Relaxed structures: Y5TiN6

Films of Y5TiN6 with (010) faces were cut to different thicknesses. Each has the bulk's composition, and bare surfaces. Indices refer to the conventional cell of the ordered crystal (C2/m). On the cubic axes of the simpler crystal in which Ti and Y aren't told apart, (010) is of the type {110}. The in-plane lattice was held at the bulk's, and all atoms relaxed.

The (010) surface of Y5TiN6 (C2/m), 5.0 Å film, relaxed in r2SCAN:
12
Lattice="5.8478 -0.0014 0 -1.9555 5.5203 0 0 0 16.3539" pbc="T T F"
Y 0 0 6.545
Y 1.946 2.759 6.544
N 3.808 1.253 6.729
N 0.084 4.265 6.729
Ti 2.924 -0.001 8.177
N 1.019 1.347 8.177
Y -0.978 2.76 8.177
N 2.873 4.172 8.177
N 3.808 1.253 9.625
N 0.084 4.265 9.625
Y 0 0 9.809
Y 1.946 2.759 9.81

The (010) surface of Y5TiN6 (C2/m), 5.0 Å film, relaxed in PBEsol:
12
Lattice="5.8019 -0.0017 0 -1.9404 5.4765 0 0 0 16.3539" pbc="T T F"
Y 0 0 6.557
Y 1.931 2.737 6.557
N 3.779 1.244 6.732
N 0.083 4.231 6.732
Ti 2.901 -0.001 8.177
N 1.015 1.333 8.177
Y -0.97 2.738 8.177
N 2.846 4.142 8.177
N 3.779 1.244 9.622
N 0.083 4.231 9.622
Y 0 0 9.797
Y 1.931 2.737 9.797

The (010) surface of Y5TiN6 (C2/m), 10.1 Å film, relaxed in r2SCAN:
24
Lattice="5.8478 -0.0014 0 -1.9555 5.5203 0 0 0 21.3828" pbc="T T F"
Y 0 0 6.491
Y 1.946 2.759 6.502
N 3.808 1.251 6.767
N 0.084 4.268 6.767
Ti 2.924 -0.001 7.894
N 1.038 1.33 7.964
N 2.854 4.189 7.964
Y -0.978 2.76 8.138
Y 0 0 9.853
N 3.901 1.39 9.899
Y 1.946 2.759 9.905
N -0.008 4.129 9.899
Y 2.924 -0.001 11.478
N 0.969 1.368 11.483
Y -0.978 2.76 11.53
N 2.923 4.15 11.483
Y 0 0 13.245
N 3.832 1.429 13.419
N 0.061 4.09 13.419
Ti 1.946 2.759 13.489
N 1.062 1.507 14.616
N 2.83 4.011 14.616
Y 2.924 -0.001 14.881
Y -0.978 2.76 14.892

The (010) surface of Y5TiN6 (C2/m), 10.1 Å film, relaxed in PBEsol:
24
Lattice="5.8019 -0.0017 0 -1.9404 5.4765 0 0 0 21.3828" pbc="T T F"
Y 0 0 6.538
Y 1.931 2.737 6.547
N 3.779 1.243 6.79
N 0.082 4.232 6.79
Ti 2.901 -0.001 7.944
N 1.034 1.318 7.999
N 2.828 4.157 7.999
Y -0.97 2.738 8.158
Y 0 0 9.865
N 3.866 1.372 9.896
Y 1.931 2.737 9.908
N -0.005 4.103 9.896
Y 2.901 -0.001 11.475
N 0.966 1.364 11.487
Y -0.97 2.738 11.518
N 2.896 4.11 11.487
Y 0 0 13.225
N 3.798 1.419 13.384
Ti 1.931 2.737 13.439
N 0.064 4.056 13.384
N 1.052 1.494 14.592
N 2.809 3.981 14.592
Y 2.901 -0.001 14.836
Y -0.97 2.738 14.845

The (010) surface of Y5TiN6 (C2/m), 15.1 Å film, relaxed in r2SCAN:
36
Lattice="5.8478 -0.0014 0 -1.9555 5.5203 0 0 0 26.4118" pbc="T T F"
Y 0 0 6.477
Y 1.946 2.759 6.485
N 3.803 1.246 6.725
N 0.09 4.273 6.725
Ti 2.924 -0.001 7.882
N 1.036 1.33 7.961
N 2.856 4.189 7.961
Y -0.978 2.76 8.119
Y 0 0 9.828
N 3.904 1.369 9.814
N -0.011 4.149 9.814
Y 1.946 2.759 9.856
Y 2.924 -0.001 11.488
Y -0.978 2.76 11.524
N 1.007 1.427 11.57
N 2.885 4.092 11.57
Y 0 0 13.206
N 3.756 1.48 13.206
Ti 1.946 2.759 13.206
N 0.136 4.039 13.206
N 1.007 1.427 14.842
N 2.885 4.092 14.842
Y 2.924 -0.001 14.924
Y -0.978 2.76 14.888
Y 0 0 16.584
N 3.904 1.369 16.597
Y 1.946 2.759 16.556
N -0.011 4.149 16.597
Y -0.978 2.76 18.293
Ti 2.924 -0.001 18.53
N 1.036 1.33 18.451
N 2.856 4.189 18.451
N 3.803 1.246 19.686
N 0.09 4.273 19.686
Y 0 0 19.935
Y 1.946 2.759 19.927

The (010) surface of Y5TiN6 (C2/m), 15.1 Å film, relaxed in PBEsol:
36
Lattice="5.8019 -0.0017 0 -1.9404 5.4765 0 0 0 26.4118" pbc="T T F"
Y 0 0 6.549
Y 1.931 2.737 6.555
N 3.775 1.238 6.769
N 0.087 4.237 6.769
Ti 2.901 -0.001 7.958
N 1.032 1.317 8.019
N 2.83 4.157 8.019
Y -0.97 2.738 8.161
N 3.865 1.35 9.833
N -0.004 4.124 9.833
Y 0 0 9.865
Y 1.931 2.737 9.883
Y 2.901 -0.001 11.508
Y -0.97 2.738 11.538
N 1.004 1.423 11.592
N 2.858 4.051 11.592
Y 0 0 13.206
N 3.735 1.464 13.206
Ti 1.931 2.737 13.206
N 0.126 4.011 13.206
N 1.004 1.423 14.82
N 2.858 4.051 14.82
Y 2.901 -0.001 14.903
Y -0.97 2.738 14.874
Y 0 0 16.547
Y 1.931 2.737 16.529
N 3.865 1.35 16.579
N -0.004 4.124 16.579
Y -0.97 2.738 18.25
N 1.032 1.317 18.392
N 2.83 4.157 18.392
Ti 2.901 -0.001 18.454
N 3.775 1.238 19.643
N 0.087 4.237 19.643
Y 0 0 19.862
Y 1.931 2.737 19.857
